Relaxed point defects in MgSiN2 (Pna21)

Each is one defect in a periodic cell, named by the atoms that it adds and removes. Nearby atoms may have rearranged, and its site needn't be the most stable one. Unless it was free, the lattice is the bulk crystal's, which may come from another functional.

One interstitial He atom (HeMg16N32Si16), relaxed in r2SCAN with the lattice free:
65
Lattice="-5.2835 -6.4649 -4.9945 -5.2826 6.4595 -4.9885 5.2828 6.4603 -4.9878" pbc="T T T"
Mg -3.097 4.016 -12.464
Mg -5.732 5.659 -12.467
Si -3.026 7.267 -12.4
N -5.539 2.615 -10.683
N -2.909 7.062 -10.673
N -3.223 4.226 -10.352
N -5.864 5.446 -10.358
N -0.586 5.451 -10.355
N -0.578 11.903 -10.356
Mg -4.773 0.778 -10.015
Mg -2.184 2.437 -9.972
Mg -7.506 2.456 -9.996
Mg -2.206 8.89 -9.983
Si -4.917 4.032 -9.912
Si -2.279 5.642 -9.91
He -6.426 0.937 -9.272
N -7.685 -0.624 -8.189
N -2.384 -0.613 -8.183
N -5.034 3.842 -8.178
N 0.254 3.841 -8.185
N -2.394 5.84 -8.181
N 0.252 10.302 -8.178
N -4.695 1.01 -7.855
N 0.569 1 -7.865
N -2.061 2.222 -7.863
N 0.58 7.462 -7.852
N -2.068 8.679 -7.86
N -7.369 2.244 -7.822
Mg -3.094 -2.438 -7.497
Mg -5.735 -0.804 -7.474
Mg -3.095 4.015 -7.487
Mg 2.182 4.032 -7.465
Mg -5.733 5.664 -7.478
Mg -0.458 5.661 -7.484
Si -3.011 0.811 -7.413
Si -5.658 2.423 -7.4
Si -0.371 2.416 -7.418
Si -3.023 7.265 -7.418
Si 2.279 7.271 -7.424
Si -0.374 8.878 -7.414
N -5.536 -3.848 -5.693
N -2.893 0.614 -5.683
N -5.544 2.605 -5.673
N -0.251 2.607 -5.688
N -2.924 7.058 -5.693
N 2.42 7.077 -5.694
N -3.229 -2.216 -5.382
N -3.231 4.213 -5.375
N 2.057 4.243 -5.358
N -0.589 5.437 -5.381
Mg -4.846 -5.676 -4.987
Mg -4.833 0.787 -4.982
Mg 0.44 0.786 -4.985
Mg -2.188 2.431 -4.987
Si -4.916 -2.421 -4.927
Si -2.272 -0.813 -4.926
Si -4.919 4.03 -4.918
Si 0.362 4.038 -4.925
Si -2.295 5.621 -4.935
Si 3.019 5.646 -4.917
N -2.387 -0.618 -3.196
N 0.25 3.846 -3.193
N 0.57 1.006 -2.882
N -2.063 2.227 -2.878
Si -0.372 2.42 -2.431

One interstitial Cu atom (CuMg16N32Si16, net moment 1 μB), relaxed in r2SCAN with the lattice free:
65
Lattice="-5.2935 -6.4998 -5.0531 -5.2795 6.499 -5.0666 5.2665 -6.4883 -5.0395" pbc="T T T"
N -4.763 -5.509 -12.917
Mg -3.104 -8.943 -12.614
Si -5.702 -4.042 -12.534
Si -3.036 -5.749 -12.434
N -5.559 -3.828 -10.815
N -2.983 -5.98 -10.727
N -3.261 -8.784 -10.485
N -0.622 -7.532 -10.473
N -8.494 -2.226 -10.465
N -5.866 -0.989 -10.501
N -0.59 -1.011 -10.518
N -3.232 -2.206 -10.349
Mg -2.189 -4.091 -10.215
Mg -4.913 -5.704 -10.111
Si -7.561 -0.799 -10.055
Si -2.31 -7.388 -10.016
Si -4.96 -2.409 -10.023
Si -2.261 -0.762 -10.025
N 0.262 -9.119 -8.279
N -2.414 -7.175 -8.299
N -5.112 -2.626 -8.307
N 0.241 -2.606 -8.285
N -7.671 -0.595 -8.297
N -2.358 -0.534 -8.31
N -4.741 -5.482 -8.005
N 0.559 -5.493 -7.998
N -2.08 2.277 -7.968
N -2.085 -4.271 -7.94
N -4.714 1.016 -7.946
Mg -3.138 -2.378 -7.806
Mg -0.486 -7.285 -7.575
Si -3.053 -5.746 -7.583
Si -0.344 -4.066 -7.559
Mg -3.136 -8.949 -7.528
Si 2.244 -5.677 -7.534
Si -5.701 -4.068 -7.541
Mg -5.74 -0.799 -7.538
Mg -0.469 -0.809 -7.533
Si -3.008 0.852 -7.504
N -7.362 2.249 -7.488
Si -5.634 2.436 -7.44
Mg 2.216 -8.766 -7.334
N -2.92 -5.975 -5.878
N 2.353 -5.89 -5.791
N -5.625 -3.862 -5.82
N -0.231 -3.881 -5.816
N -2.853 0.664 -5.775
Mg -2.249 -3.985 -5.701
N -3.286 -2.093 -5.686
N -5.432 2.62 -5.713
N -0.597 -1.046 -5.424
Mg -4.821 -5.684 -5.092
Si -4.895 -2.472 -5.05
Mg -4.807 0.754 -5.06
Mg 0.412 -5.685 -5.014
Mg 3.051 -4.059 -5.035
Si 0.34 -2.469 -4.978
Si -2.294 -0.81 -5.039
Mg -2.213 2.475 -5.037
Si -4.888 4.077 -4.977
Cu -3.458 -4.015 -3.774
N -2.408 -0.616 -3.283
N 0.222 -2.663 -3.231
N -2.091 2.221 -2.947
Mg -0.454 -0.799 -2.561

One interstitial B atom (BMg16N32Si16, net moment 1 μB), relaxed in r2SCAN with the lattice free:
65
Lattice="-5.3783 -6.4556 -4.9573 -5.3517 6.4481 -4.9757 5.3969 -6.4339 -5.0059" pbc="T T T"
N -4.753 -5.382 -12.75
Mg -3.136 -8.868 -12.461
Si -3.035 -5.603 -12.393
Si -5.795 -4.011 -12.377
N -2.422 -2.192 -10.765
N -2.891 -5.838 -10.676
N -5.903 -3.844 -10.651
N -3.276 -8.657 -10.347
N -0.592 -7.444 -10.336
N -8.638 -2.22 -10.344
N -6.097 -0.943 -10.338
N -0.323 -0.835 -10.297
B -3.579 -2.59 -10.25
Mg -4.873 -5.557 -10.015
Mg -1.99 -4.136 -9.962
Si -2.026 -0.694 -9.984
Si -2.305 -7.26 -9.898
Si -7.767 -0.765 -9.9
Si -5.367 -2.427 -9.814
N -2.382 -0.656 -8.269
N 0.266 -9.049 -8.158
N -2.442 -7.054 -8.17
N 0.302 -2.627 -8.214
N -7.883 -0.608 -8.168
N -5.299 -2.558 -8.083
N -2.087 2.197 -7.951
N 0.627 -5.47 -7.878
N -4.774 -5.386 -7.882
N -4.746 0.978 -7.908
N -7.393 2.165 -7.904
Mg 2.333 -8.893 -7.779
N -2.042 -4.23 -7.837
Mg -3.157 -8.895 -7.48
Mg -0.489 -7.236 -7.474
Si 2.338 -5.648 -7.463
Mg -3.221 -2.454 -7.526
Mg -0.413 -0.789 -7.53
Si -3.042 0.78 -7.497
Si -3.077 -5.614 -7.425
Si -5.807 -4.044 -7.374
Si -0.327 -4.04 -7.43
Mg -5.927 -0.725 -7.45
Si -5.693 2.401 -7.444
N -2.955 0.556 -5.771
N -2.993 -5.784 -5.696
N 2.473 -5.843 -5.737
N -0.189 -3.853 -5.704
N -5.484 2.578 -5.709
N -5.673 -3.841 -5.646
N -0.572 -1.005 -5.421
N -3.288 -2.248 -5.329
Mg -2.139 -4.039 -5.06
Mg 3.142 -3.996 -5.054
Mg 0.509 -5.717 -5.021
Si 0.401 -2.402 -4.951
Si -2.27 -0.812 -4.981
Mg -4.857 0.727 -4.995
Mg -2.381 2.373 -4.981
Mg -4.838 -5.542 -4.885
Si -5.024 -2.421 -4.899
Si -4.933 4.054 -4.933
N -2.371 -0.578 -3.262
N 0.265 -2.598 -3.217
N -2.128 2.213 -2.865
Mg -0.421 -0.757 -2.497

One interstitial O atom (Mg16N32OSi16), relaxed in r2SCAN with the lattice free:
65
Lattice="5.2855 -6.4617 5.0187 5.2608 -6.479 -5.0148 5.288 6.484 -4.9926" pbc="T T T"
N 8.524 2.261 -7.858
Mg 10.115 -0.777 -7.487
N 10.266 -3.809 -5.741
N 7.738 0.659 -5.625
Mg 10.931 -5.744 -5.49
N 7.34 -2.207 -5.401
N 9.989 -0.999 -5.371
Mg 5.72 0.813 -5.064
Mg 5.711 -5.669 -5.009
Mg 8.372 -4.041 -4.973
Mg 13.638 -4.022 -4.97
Mg 8.41 2.502 -4.98
Si 5.655 -2.44 -4.95
Si 10.914 -2.423 -4.934
Si 8.306 -0.81 -4.912
Si 5.623 4.098 -4.908
O 10.76 -6.1 -3.676
N 8.112 -7.121 -3.227
N 13.45 -7.025 -3.162
N 5.568 -2.649 -3.225
N 10.794 -2.603 -3.191
N 8.181 -0.618 -3.185
N 5.521 3.884 -3.187
N 5.854 -5.468 -2.897
N 8.49 -4.241 -2.851
N 3.194 2.238 -2.897
N 8.503 2.253 -2.888
N 5.843 1.012 -2.834
Mg 4.782 -0.849 -2.637
Mg 7.42 -8.931 -2.498
Mg 12.718 -8.876 -2.508
N 11.176 -5.369 -2.496
Mg 7.464 -2.419 -2.457
Mg 10.113 -0.765 -2.456
Si 4.878 2.468 -2.452
Mg 10.018 -7.35 -2.449
Si 7.54 -5.68 -2.445
Si 4.937 -4.049 -2.431
Si 7.581 0.831 -2.45
Si 12.932 -5.615 -2.321
Si 10.133 -3.948 -2.341
N 10.29 -10.308 -0.713
N 7.657 -5.868 -0.711
N 5.073 -3.872 -0.702
N 2.387 0.629 -0.705
N 7.707 0.66 -0.722
N 10.248 -3.774 -0.627
N 4.615 -1.111 -0.555
N 7.323 -8.713 -0.375
N 2.013 -2.225 -0.389
N 9.965 -7.485 -0.325
N 7.333 -2.17 -0.342
N 9.973 -0.952 -0.337
Mg 5.721 -5.691 0.022
Mg 8.309 -4.016 0.025
Si 5.628 -2.402 0.049
Si 2.997 -0.823 0.039
Si 8.256 -7.289 0.073
Si 8.275 -0.749 0.106
N 8.12 -7.077 1.796
N 5.514 -2.62 1.788
N 5.846 -5.456 2.136
Mg 7.449 -8.902 2.53
Si 7.538 -5.642 2.582
Si 4.904 -4.038 2.567

One interstitial Na atom (Mg16N32NaSi16), relaxed in r2SCAN with the lattice free:
65
Lattice="-5.3155 -6.4819 -5.013 -5.2907 6.4899 -5.0496 5.3038 -6.4615 -5.0269" pbc="T T T"
N -4.75 -5.462 -12.899
Mg -3.115 -8.895 -12.509
Si -5.709 -4.021 -12.479
Si -3.059 -5.688 -12.331
N -5.598 -3.807 -10.75
N -3.012 -5.9 -10.621
N -0.639 -1.053 -10.522
N -3.208 -8.696 -10.37
N -0.631 -7.427 -10.429
N -8.532 -2.154 -10.425
N -5.906 -0.957 -10.413
N -3.278 -2.2 -10.323
Mg -2.172 -4.033 -10.169
Mg -4.943 -5.658 -10.007
Si -4.991 -2.39 -9.958
Si -2.295 -0.785 -9.985
Si -7.599 -0.731 -9.951
Si -2.31 -7.286 -9.906
N 0.286 -2.572 -8.308
N -2.351 -0.562 -8.259
N 0.268 -9.091 -8.247
N -2.387 -7.094 -8.177
N -5.119 -2.607 -8.227
N -7.729 -0.576 -8.197
N 0.617 -5.489 -8.018
N -4.748 -5.457 -7.888
N -4.705 0.99 -7.875
N -2.074 2.264 -7.925
N -2.031 -4.229 -7.845
Mg -3.15 -2.38 -7.686
Si -0.242 -4.042 -7.591
Mg -3.131 -8.915 -7.482
Mg -0.449 -7.25 -7.5
Si -3.048 -5.673 -7.459
Si 2.284 -5.663 -7.483
Mg -5.788 -0.765 -7.528
Mg -0.442 -0.791 -7.51
Si -2.999 0.834 -7.456
N -7.446 2.252 -7.513
Si -5.698 2.409 -7.476
Mg 2.199 -8.824 -7.355
Si -5.708 -4.039 -7.447
N 0.013 -3.843 -5.887
N 2.376 -5.871 -5.74
N -2.976 -5.812 -5.706
Mg -1.945 -3.931 -5.671
N -5.583 -3.849 -5.699
N -2.839 0.62 -5.727
N -5.463 2.615 -5.73
N -3.282 -2.214 -5.489
N -0.582 -1.051 -5.394
Mg -5.009 -5.814 -5.149
Mg -4.802 0.783 -5.08
Mg 3.072 -4.034 -5.005
Si -4.998 -2.354 -4.992
Si 0.413 -2.443 -4.954
Si -2.282 -0.842 -4.964
Mg -2.227 2.486 -5.006
Si -4.907 4.065 -5.003
Mg 0.423 -5.647 -4.939
Na -3.575 -4.157 -4.147
N 0.255 -2.674 -3.225
N -2.399 -0.638 -3.225
N -2.078 2.227 -2.881
Mg -0.456 -0.842 -2.568
